Relaxed crystal structures

NiAsO4 (I41md), relaxed in r2SCAN:
{"group": "I4_1md", "cell": {"a": 6.246, "c": 5.69}, "sites": [["Ni", "4a", 0, 0, 0], ["As", "4a", 0, 0, 0.4874], ["O", "8b", 0, 0.1892, 0.2521], ["O", "8b", 0, 0.1902, 0.733]]}

PbNiF4 (P21/c), relaxed in r2SCAN:
{"group": "P2_1/c", "cell": {"a": 7.48, "b": 5.596, "c": 8.101, "beta": 105.34}, "sites": [["Pb", "4e", 0.1942, 0.2268, 0.4147], ["Ni", "4e", 0.3219, 0.7332, 0.2048], ["F", "4e", 0.0984, 0.5219, 0.163], ["F", "4e", 0.1496, 0.0057, 0.1485], ["F", "4e", 0.3177, 0.7004, 0.9529], ["F", "4e", 0.4492, 0.0797, 0.758]]}

NiAsO4 (I41md), relaxed in r2SCANh:
{"group": "I4_1md", "cell": {"a": 6.269, "c": 5.625}, "sites": [["Ni", "4a", 0, 0, 0], ["As", "4a", 0, 0, 0.4881], ["O", "8b", 0, 0.1866, 0.2525], ["O", "8b", 0, 0.1896, 0.7333]]}

SrNiF4 (Cmc21), relaxed in r2SCAN:
{"group": "Cmc2_1", "cell": {"a": 3.995, "b": 14.355, "c": 5.579}, "sites": [["Sr", "4a", 0, 0.155, 0], ["Ni", "4a", 0, 0.4128, 0.0544], ["F", "4a", 0, 0.0861, 0.5678], ["F", "4a", 0, 0.2962, 0.2494], ["F", "4a", 0, 0.3366, 0.7622], ["F", "4a", 0, 0.4662, 0.3888]]}

BaNiF4 (Cmc21), relaxed in r2SCAN:
{"group": "Cmc2_1", "cell": {"a": 4.162, "b": 14.416, "c": 5.785}, "sites": [["Ba", "4a", 0, 0.1442, 0], ["Ni", "4a", 0, 0.4112, 0.0358], ["F", "4a", 0, 0.0815, 0.5381], ["F", "4a", 0, 0.3017, 0.2378], ["F", "4a", 0, 0.3308, 0.7654], ["F", "4a", 0, 0.4761, 0.3438]]}
